Relaxed structures: Fm-3m TiN(100) on Pnma SrCO3(001)

10 cells of TiN(100) on 3 of SrCO3(001), with [011] along [100]; the film is strained by +2.4% and −1.2% in the plane and +0.0% along its normal. The learned potential PET-MAD placed the film on the substrate, for up to three pairs of terminations. DFT then relaxed up to 6 Å on each side of the interface, with the rest of the substrate held and the rest of the film rigid, and the same atoms of each slab alone.

The interface (30 C, 60 N, 90 O, 30 Sr and 60 Ti atoms), relaxed in r2SCAN+rVV10:
270
Lattice="0 5.9142 0 -15.3223 0 0 0 0 46.08" pbc="T T F"
O -11.494 0.753 6.87
O -6.387 0.753 6.87
O -1.279 0.753 6.87
Sr -14.045 1.605 7.111
Sr -8.938 1.605 7.111
Sr -3.83 1.605 7.111
O -12.615 3.472 7.719
O -10.369 3.467 7.722
O -7.508 3.472 7.719
O -5.261 3.467 7.722
O -2.401 3.472 7.719
O -0.154 3.467 7.722
C -11.492 0.563 8.128
C -6.385 0.563 8.128
C -1.278 0.563 8.128
C -11.493 3.491 8.34
C -6.385 3.491 8.34
C -1.278 3.491 8.34
O -12.601 0.512 8.797
O -10.382 0.505 8.793
O -7.493 0.512 8.797
O -5.275 0.505 8.793
O -2.386 0.512 8.797
O -0.167 0.505 8.793
O -11.493 3.569 9.635
O -6.386 3.569 9.635
O -1.278 3.569 9.635
Sr -14.046 4.474 9.678
Sr -8.938 4.474 9.678
Sr -3.831 4.474 9.678
Sr -11.491 1.447 11.066
Sr -6.383 1.447 11.066
Sr -1.276 1.447 11.066
O -14.046 2.358 11.105
O -8.938 2.358 11.105
O -3.831 2.358 11.105
O -15.164 5.388 11.886
O -12.927 5.388 11.886
O -10.056 5.388 11.886
O -7.82 5.388 11.886
O -4.949 5.388 11.886
O -2.712 5.388 11.886
C -14.045 2.432 12.387
C -8.938 2.432 12.387
C -3.831 2.432 12.387
C -14.045 5.389 12.536
C -8.938 5.389 12.536
C -3.831 5.389 12.536
O -15.164 2.431 13.037
O -12.927 2.431 13.037
O -10.056 2.431 13.037
O -7.82 2.431 13.037
O -4.949 2.431 13.037
O -2.712 2.431 13.037
O -14.045 5.327 13.825
O -8.938 5.327 13.825
O -3.831 5.327 13.825
Sr -11.492 4.395 13.86
Sr -6.384 4.395 13.86
Sr -1.277 4.395 13.86
O -11.492 0.587 15.302
O -6.384 0.587 15.302
O -1.277 0.587 15.302
Sr -14.045 1.519 15.266
Sr -8.938 1.519 15.266
Sr -3.831 1.519 15.266
O -12.61 3.483 16.089
O -10.373 3.483 16.089
O -7.503 3.483 16.089
O -5.266 3.483 16.089
O -2.395 3.483 16.089
O -0.158 3.483 16.089
C -11.492 0.525 16.591
C -6.384 0.525 16.591
C -1.277 0.525 16.591
C -11.492 3.482 16.739
C -6.384 3.482 16.739
C -1.277 3.482 16.739
O -12.61 0.526 17.241
O -10.373 0.526 17.241
O -7.503 0.526 17.241
O -5.266 0.526 17.241
O -2.395 0.526 17.241
O -0.158 0.526 17.241
O -11.492 3.544 18.028
O -6.384 3.544 18.028
O -1.277 3.544 18.028
Sr -14.045 4.476 18.063
Sr -8.938 4.476 18.063
Sr -3.831 4.476 18.063
Sr -11.492 1.438 19.47
Sr -6.384 1.438 19.47
Sr -1.277 1.438 19.47
O -14.045 2.37 19.505
O -8.938 2.37 19.505
O -3.831 2.37 19.505
O -15.164 5.388 20.292
O -12.927 5.388 20.292
O -10.056 5.388 20.292
O -7.82 5.388 20.292
O -4.949 5.388 20.292
O -2.712 5.388 20.292
C -14.045 2.432 20.794
C -8.938 2.432 20.794
C -3.831 2.432 20.794
C -14.045 5.389 20.942
C -8.938 5.389 20.942
C -3.831 5.389 20.942
O -15.164 2.431 21.444
O -12.927 2.431 21.444
O -10.056 2.431 21.444
O -7.82 2.431 21.444
O -4.949 2.431 21.444
O -2.712 2.431 21.444
O -8.934 5.33 22.223
O -3.835 5.328 22.223
O -14.045 5.364 22.232
Sr -11.437 4.405 22.337
Sr -6.384 4.441 22.263
Sr -1.329 4.402 22.34
Sr -14.032 1.594 23.642
Sr -8.776 1.513 23.668
Sr -3.993 1.513 23.665
O -6.386 0.537 23.939
O -10.768 0.091 24.314
O -2.02 0.071 24.319
O -12.591 3.427 24.433
O -0.169 3.415 24.433
O -7.495 3.529 24.375
O -5.269 3.532 24.381
O -10.395 3.137 24.468
O -2.364 3.12 24.478
C -11.483 3.38 25.111
C -1.273 3.367 25.114
C -6.384 3.581 25.054
C -6.378 0.606 25.255
C -11.392 0.436 25.41
C -1.371 0.424 25.398
O -12.666 0.548 25.395
O -0.098 0.532 25.353
O -5.244 0.653 25.847
O -7.506 0.656 25.86
Sr -9.058 4.639 26.073
Sr -3.694 4.637 26.074
Sr -14.047 4.591 26.165
O -11.477 3.681 26.343
O -6.388 3.747 26.299
O -1.276 3.674 26.345
O -10.696 0.625 26.46
O -2.041 0.619 26.461
N -9.392 2.127 28.639
N -3.307 2.126 28.643
N -12.527 5.062 28.642
N -9.382 5.051 28.606
N -3.318 5.051 28.61
N -0.171 5.062 28.636
Ti -10.951 0.651 28.679
Ti -1.751 0.651 28.679
N -12.504 2.11 28.685
N -6.348 2.107 28.723
N -0.194 2.11 28.68
Ti -1.691 3.572 28.748
N -6.347 5.071 28.727
Ti -7.842 0.652 28.799
Ti -4.856 0.652 28.806
Ti -11.012 3.572 28.752
Ti -14.009 0.66 28.866
Ti -14.008 3.547 28.948
Ti -7.814 3.566 28.862
Ti -4.881 3.564 28.871
N -1.761 0.629 30.75
N -14.01 0.632 30.809
N -10.936 0.629 30.75
N -7.892 0.633 30.782
N -4.806 0.632 30.785
Ti -12.428 2.096 30.832
Ti -9.442 2.106 30.786
Ti -3.253 2.106 30.789
Ti -0.27 2.096 30.83
N -14.01 3.585 30.849
N -10.942 3.591 30.766
N -7.888 3.59 30.81
N -4.81 3.589 30.813
N -1.755 3.591 30.765
Ti -12.439 5.082 30.814
Ti -9.435 5.074 30.771
Ti -6.351 5.085 30.846
Ti -3.26 5.073 30.773
Ti -0.259 5.081 30.811
Ti -6.351 2.096 30.851
Ti -14.01 0.629 32.88
Ti -10.942 0.629 32.866
Ti -7.884 0.631 32.873
Ti -4.813 0.631 32.874
Ti -1.755 0.629 32.866
N -12.474 2.11 32.927
N -9.415 2.111 32.91
N -6.349 2.111 32.937
N -3.282 2.111 32.911
N -0.223 2.11 32.926
Ti -14.01 3.591 32.892
Ti -10.946 3.594 32.866
Ti -7.883 3.592 32.88
Ti -4.814 3.592 32.881
Ti -1.75 3.594 32.866
N -12.476 5.069 32.921
N -9.415 5.069 32.907
N -6.349 5.069 32.934
N -3.282 5.069 32.908
N -0.221 5.069 32.92
N -14.008 0.632 34.991
N -10.944 0.632 34.991
N -7.879 0.632 34.991
N -4.815 0.632 34.991
N -1.75 0.632 34.991
Ti -12.479 2.111 35.019
Ti -9.414 2.111 35.019
Ti -6.35 2.111 35.019
Ti -3.285 2.111 35.019
Ti -0.221 2.111 35.019
N -14.008 3.589 34.991
N -10.944 3.589 34.991
N -7.879 3.589 34.991
N -4.815 3.589 34.991
N -1.75 3.589 34.991
Ti -12.479 5.068 35.019
Ti -9.414 5.068 35.019
Ti -6.35 5.068 35.019
Ti -3.285 5.068 35.019
Ti -0.221 5.068 35.019
Ti -14.01 0.631 37.096
Ti -10.945 0.631 37.096
Ti -7.881 0.631 37.096
Ti -4.817 0.631 37.096
Ti -1.752 0.631 37.096
N -12.476 2.11 37.115
N -9.411 2.11 37.115
N -6.347 2.11 37.115
N -3.282 2.11 37.115
N -0.218 2.11 37.115
Ti -14.01 3.588 37.096
Ti -10.945 3.588 37.096
Ti -7.881 3.588 37.096
Ti -4.817 3.588 37.096
Ti -1.752 3.588 37.096
N -12.476 5.067 37.115
N -9.411 5.067 37.115
N -6.347 5.067 37.115
N -3.282 5.067 37.115
N -0.218 5.067 37.115
Ti -12.476 2.109 39.09
Ti -9.411 2.109 39.09
Ti -6.347 2.109 39.09
Ti -3.282 2.109 39.09
Ti -0.218 2.109 39.09
Ti -12.476 5.066 39.09
Ti -9.411 5.066 39.09
Ti -6.347 5.066 39.09
Ti -3.282 5.066 39.09
Ti -0.218 5.066 39.09
N -14.006 0.632 39.265
N -10.942 0.632 39.265
N -7.877 0.632 39.265
N -4.813 0.632 39.265
N -1.748 0.632 39.265
N -14.006 3.59 39.265
N -10.942 3.59 39.265
N -7.877 3.59 39.265
N -4.813 3.59 39.265
N -1.748 3.59 39.265

The strained slab of Fm-3m TiN(100) alone (60 N and 60 Ti atoms), relaxed in r2SCAN+rVV10:
120
Lattice="0 5.9142 0 -15.3223 0 0 0 0 24" pbc="T T F"
N -12.472 2.119 6.699
N -9.408 2.119 6.699
N -6.343 2.119 6.699
N -3.279 2.119 6.699
N -0.215 2.119 6.699
N -12.472 5.076 6.699
N -9.408 5.076 6.699
N -6.343 5.076 6.699
N -3.279 5.076 6.699
N -0.215 5.076 6.699
Ti -14.005 0.64 6.866
Ti -10.94 0.64 6.866
Ti -7.876 0.64 6.866
Ti -4.811 0.64 6.866
Ti -1.747 0.64 6.866
Ti -14.005 3.597 6.866
Ti -10.94 3.598 6.866
Ti -7.876 3.598 6.866
Ti -4.811 3.598 6.866
Ti -1.747 3.598 6.866
N -14.005 0.641 8.834
N -10.94 0.641 8.834
N -7.876 0.641 8.834
N -4.811 0.641 8.833
N -1.747 0.641 8.834
N -14.005 3.598 8.833
N -10.94 3.598 8.833
N -7.876 3.598 8.833
N -4.811 3.598 8.834
N -1.747 3.598 8.833
Ti -12.473 2.119 8.871
Ti -9.408 2.119 8.871
Ti -6.344 2.119 8.871
Ti -3.279 2.119 8.871
Ti -0.215 2.119 8.871
Ti -12.472 5.077 8.871
Ti -9.408 5.076 8.871
Ti -6.343 5.077 8.871
Ti -3.279 5.077 8.871
Ti -0.215 5.076 8.871
Ti -14.004 0.641 10.921
Ti -10.94 0.641 10.921
Ti -7.876 0.641 10.921
Ti -4.811 0.641 10.921
Ti -1.746 0.641 10.921
Ti -14.004 3.598 10.921
Ti -10.94 3.598 10.921
Ti -7.875 3.598 10.921
Ti -4.811 3.598 10.921
Ti -1.747 3.598 10.921
N -12.472 2.119 10.974
N -9.408 2.119 10.974
N -6.343 2.119 10.974
N -3.279 2.119 10.974
N -0.214 2.119 10.974
N -12.472 5.076 10.974
N -9.408 5.076 10.974
N -6.343 5.077 10.974
N -3.279 5.076 10.974
N -0.214 5.076 10.974
N -14.003 0.641 13.042
N -10.939 0.641 13.042
N -7.874 0.641 13.042
N -4.81 0.641 13.042
N -1.745 0.641 13.042
N -14.003 3.598 13.042
N -10.939 3.598 13.042
N -7.874 3.598 13.042
N -4.81 3.598 13.042
N -1.745 3.598 13.042
Ti -12.473 2.12 13.07
Ti -9.409 2.12 13.07
Ti -6.345 2.12 13.07
Ti -3.28 2.12 13.07
Ti -0.216 2.12 13.07
Ti -12.473 5.077 13.07
Ti -9.409 5.077 13.07
Ti -6.345 5.077 13.07
Ti -3.28 5.077 13.07
Ti -0.216 5.077 13.07
Ti -14.005 0.64 15.146
Ti -10.94 0.64 15.146
Ti -7.876 0.64 15.146
Ti -4.811 0.64 15.146
Ti -1.747 0.64 15.146
Ti -14.005 3.597 15.146
Ti -10.94 3.597 15.146
Ti -7.876 3.597 15.146
Ti -4.811 3.597 15.146
Ti -1.747 3.597 15.146
N -12.47 2.119 15.166
N -9.406 2.119 15.166
N -6.342 2.119 15.166
N -3.277 2.119 15.166
N -0.213 2.119 15.166
N -12.47 5.076 15.166
N -9.406 5.076 15.166
N -6.342 5.076 15.166
N -3.277 5.076 15.166
N -0.213 5.076 15.166
Ti -12.47 2.118 17.141
Ti -9.406 2.118 17.141
Ti -6.341 2.118 17.141
Ti -3.277 2.118 17.141
Ti -0.213 2.118 17.141
Ti -12.47 5.075 17.141
Ti -9.406 5.075 17.141
Ti -6.341 5.075 17.141
Ti -3.277 5.075 17.141
Ti -0.213 5.075 17.141
N -14.001 0.641 17.316
N -10.936 0.641 17.316
N -7.872 0.641 17.316
N -4.807 0.641 17.316
N -1.743 0.641 17.316
N -14.001 3.598 17.316
N -10.936 3.598 17.316
N -7.872 3.598 17.316
N -4.807 3.598 17.316
N -1.743 3.598 17.316
